Relaxed surfaces of LaPt2Li3 (P6/mmm)

Miller indices refer to the conventional cell with roughly a = 5.3 Å, c = 4.2 Å. A slab's termination, or an adsorbate's site, needn't be the most stable one. Unless it was free, the lattice is the bulk crystal's, which may come from another functional.

A (0001) slab (4 La, 12 Li and 8 Pt atoms), relaxed in r2SCAN:
24
Lattice="5.3531 0 0 0 9.2718 0 0 0 24.3904" pbc="T T F"
Li 2.677 0.491 7.923
Li 1.3 6.963 7.923
Li 4.053 6.963 7.923
La 2.677 4.419 9.773
Pt 2.677 7.833 9.79
Pt 0 5.99 9.904
La 0 0.014 10.022
Pt 2.677 1.521 10.245
Pt 0 3.038 10.248
Li 1.367 6.907 12.021
Li 3.986 6.907 12.021
Li 0 4.583 12.174
Li 2.677 9.219 12.216
Li 1.309 2.271 12.37
Li 4.044 2.271 12.37
Pt 0 6.157 14.145
Pt 2.677 7.674 14.143
La 2.677 4.65 14.368
Pt 2.677 1.354 14.487
Pt 0 3.198 14.601
La 0 9.055 14.617
Li 1.377 2.327 16.467
Li 3.976 2.327 16.467
Li 0 5.127 16.468

A (0001) slab with H added as an adsorbate (1 H, 8 La, 24 Li and 16 Pt atoms), relaxed in r2SCAN with the first 30 atoms held:
49
Lattice="5.3531 9.2718 0 -5.3531 9.2718 0 0 0 24.3904" pbc="T T F"
Li -1.3 6.963 6.673
Li 1.3 6.963 6.673
Li -2.677 9.763 6.673
Li 2.677 9.763 6.673
Li -1.3 16.234 6.673
Li 1.3 16.234 6.673
Pt -2.677 7.833 8.54
Pt 2.677 7.833 8.54
La -2.677 13.691 8.523
La 2.677 13.691 8.523
Pt 0 5.99 8.654
Pt 0 15.261 8.654
La 0 0.014 8.772
La 0 9.286 8.772
Pt 0 3.038 8.998
Pt -2.677 10.793 8.995
Pt 2.677 10.793 8.995
Pt 0 12.31 8.998
Li -3.986 6.907 10.771
Li -1.367 6.907 10.771
Li 1.367 6.907 10.771
Li 3.986 6.907 10.771
Li 0 4.583 10.924
Li 0 13.855 10.924
Li -2.677 9.219 10.966
Li 2.677 9.219 10.966
Li -1.309 2.271 11.12
Li 1.309 2.271 11.12
Li -1.309 11.543 11.12
Li 1.309 11.543 11.12
Pt 0.032 6.157 12.9
Pt -2.677 7.664 12.895
Pt 2.676 7.657 12.892
Pt -0.031 15.429 12.9
La -2.676 4.667 13.134
Pt -2.676 10.636 13.194
Pt 2.676 10.614 13.219
La -2.676 13.903 13.234
Pt -0.023 3.181 13.303
Pt 0.023 12.453 13.304
La -0.013 9.066 13.376
La 0.013 18.338 13.376
Li 1.449 2.518 15.208
Li 0.027 5.097 15.215
Li 1.377 11.568 15.189
Li 3.976 11.568 15.189
Li -1.45 11.79 15.209
Li -0.026 14.369 15.215
H -2.677 13.187 15.56

A (0001) slab with H added as an adsorbate (1 H, 8 La, 24 Li and 16 Pt atoms), relaxed in r2SCAN with the first 30 atoms held:
49
Lattice="5.3531 9.2718 0 -5.3531 9.2718 0 0 0 24.3904" pbc="T T F"
Li -1.3 6.963 6.673
Li 1.3 6.963 6.673
Li -2.677 9.763 6.673
Li 2.677 9.763 6.673
Li -1.3 16.234 6.673
Li 1.3 16.234 6.673
Pt -2.677 7.833 8.54
Pt 2.677 7.833 8.54
La -2.677 13.691 8.523
La 2.677 13.691 8.523
Pt 0 5.99 8.654
Pt 0 15.261 8.654
La 0 0.014 8.772
La 0 9.286 8.772
Pt 0 3.038 8.998
Pt -2.677 10.793 8.995
Pt 2.677 10.793 8.995
Pt 0 12.31 8.998
Li -3.986 6.907 10.771
Li -1.367 6.907 10.771
Li 1.367 6.907 10.771
Li 3.986 6.907 10.771
Li 0 4.583 10.924
Li 0 13.855 10.924
Li -2.677 9.219 10.966
Li 2.677 9.219 10.966
Li -1.309 2.271 11.12
Li 1.309 2.271 11.12
Li -1.309 11.543 11.12
Li 1.309 11.543 11.12
Pt 0.03 6.162 12.901
Pt -2.677 7.62 12.864
Pt 2.677 7.666 12.895
Pt -0.03 15.434 12.901
La -2.677 4.666 13.143
La -2.677 13.903 13.107
Pt 2.677 10.611 13.239
Pt -2.677 10.54 13.338
Pt -0.025 3.261 13.362
La 0.002 9.069 13.367
Pt 0.025 12.533 13.362
La -0.002 18.34 13.367
H -2.677 10.226 15.007
Li 0.036 5.151 15.236
Li -3.99 11.629 15.239
Li -1.363 11.629 15.239
Li 1.382 11.612 15.214
Li 3.972 11.612 15.214
Li -0.036 14.422 15.236

A (0001) slab (8 La, 24 Li and 16 Pt atoms), relaxed in r2SCAN with the first 30 atoms held:
48
Lattice="5.3531 9.2718 0 -5.3531 9.2718 0 0 0 24.3904" pbc="T T F"
Li -1.3 6.963 6.673
Li 1.3 6.963 6.673
Li -2.677 9.763 6.673
Li 2.677 9.763 6.673
Li -1.3 16.234 6.673
Li 1.3 16.234 6.673
Pt -2.677 7.833 8.54
Pt 2.677 7.833 8.54
La -2.677 13.691 8.523
La 2.677 13.691 8.523
Pt 0 5.99 8.654
Pt 0 15.261 8.654
La 0 0.014 8.772
La 0 9.286 8.772
Pt 0 3.038 8.998
Pt -2.677 10.793 8.995
Pt 2.677 10.793 8.995
Pt 0 12.31 8.998
Li -3.986 6.907 10.771
Li -1.367 6.907 10.771
Li 1.367 6.907 10.771
Li 3.986 6.907 10.771
Li 0 4.583 10.924
Li 0 13.855 10.924
Li -2.677 9.219 10.966
Li 2.677 9.219 10.966
Li -1.309 2.271 11.12
Li 1.309 2.271 11.12
Li -1.309 11.543 11.12
Li 1.309 11.543 11.12
Pt 0.003 6.161 12.894
Pt -2.677 7.678 12.889
Pt 2.676 7.68 12.895
Pt -0.003 15.432 12.894
La -2.676 4.651 13.119
La 2.677 4.65 13.119
Pt -2.676 10.631 13.231
Pt 2.676 10.618 13.235
Pt 0.002 3.198 13.357
La -0.004 9.058 13.364
Pt -0.002 12.47 13.358
La 0.004 18.33 13.364
Li 0.01 5.114 15.205
Li -3.976 11.589 15.227
Li -1.378 11.589 15.227
Li 1.376 11.588 15.214
Li 3.977 11.588 15.214
Li -0.009 14.387 15.205

A (0001) slab with CO added as an adsorbate (1 C, 8 La, 24 Li, 1 O and 16 Pt atoms), relaxed in r2SCAN with the first 30 atoms held:
50
Lattice="5.3531 9.2718 0 -5.3531 9.2718 0 0 0 24.3904" pbc="T T F"
Li -1.3 6.963 6.673
Li 1.3 6.963 6.673
Li -2.677 9.763 6.673
Li 2.677 9.763 6.673
Li -1.3 16.234 6.673
Li 1.3 16.234 6.673
Pt -2.677 7.833 8.54
Pt 2.677 7.833 8.54
La -2.677 13.691 8.523
La 2.677 13.691 8.523
Pt 0 5.99 8.654
Pt 0 15.261 8.654
La 0 0.014 8.772
La 0 9.286 8.772
Pt 0 3.038 8.998
Pt -2.677 10.793 8.995
Pt 2.677 10.793 8.995
Pt 0 12.31 8.998
Li -3.986 6.907 10.771
Li -1.367 6.907 10.771
Li 1.367 6.907 10.771
Li 3.986 6.907 10.771
Li 0 4.583 10.924
Li 0 13.855 10.924
Li -2.677 9.219 10.966
Li 2.677 9.219 10.966
Li -1.309 2.271 11.12
Li 1.309 2.271 11.12
Li -1.309 11.543 11.12
Li 1.309 11.543 11.12
Pt -0.001 6.132 12.922
Pt 2.719 7.576 12.88
Pt -0.149 15.558 12.983
Pt -2.656 7.828 13.06
La 2.716 13.761 13.192
La -2.662 13.872 13.184
La 5.331 9.236 13.262
Pt -2.471 10.597 13.25
Pt 2.641 10.671 13.27
Pt 0.019 3.204 13.411
Pt -0.017 12.298 13.406
La 0.127 9.02 13.471
C 1.441 15.995 14.152
O 1.836 15.255 15.113
Li -3.927 11.502 15.205
Li 0.175 14.333 15.235
Li 0.017 5.117 15.265
Li 1.383 11.5 15.328
Li 4.039 11.492 15.307
Li -1.342 11.526 15.363

A (0001) slab with CO added as an adsorbate (1 C, 8 La, 24 Li, 1 O and 16 Pt atoms), relaxed in r2SCAN with the first 30 atoms held:
50
Lattice="5.3531 9.2718 0 -5.3531 9.2718 0 0 0 24.3904" pbc="T T F"
Li -1.3 6.963 6.673
Li 1.3 6.963 6.673
Li -2.677 9.763 6.673
Li 2.677 9.763 6.673
Li -1.3 16.234 6.673
Li 1.3 16.234 6.673
Pt -2.677 7.833 8.54
Pt 2.677 7.833 8.54
La -2.677 13.691 8.523
La 2.677 13.691 8.523
Pt 0 5.99 8.654
Pt 0 15.261 8.654
La 0 0.014 8.772
La 0 9.286 8.772
Pt 0 3.038 8.998
Pt -2.677 10.793 8.995
Pt 2.677 10.793 8.995
Pt 0 12.31 8.998
Li -3.986 6.907 10.771
Li -1.367 6.907 10.771
Li 1.367 6.907 10.771
Li 3.986 6.907 10.771
Li 0 4.583 10.924
Li 0 13.855 10.924
Li -2.677 9.219 10.966
Li 2.677 9.219 10.966
Li -1.309 2.271 11.12
Li 1.309 2.271 11.12
Li -1.309 11.543 11.12
Li 1.309 11.543 11.12
Pt 0.04 6.159 12.899
Pt 2.677 7.642 12.876
Pt -2.677 7.695 12.895
Pt -0.04 15.431 12.899
La -2.677 4.71 13.167
Pt -2.677 10.625 13.219
Pt 2.677 10.624 13.225
Pt -0.065 3.214 13.326
Pt 0.065 12.485 13.326
La -2.677 13.851 13.264
La 0.012 9.056 13.358
La -0.012 18.328 13.358
Li 0.146 5.121 15.229
Li 1.386 11.578 15.201
Li 3.967 11.578 15.201
Li -3.967 11.664 15.174
Li -1.386 11.664 15.174
Li -0.146 14.392 15.229
C -2.677 13.635 15.905
O -2.677 13.868 17.066
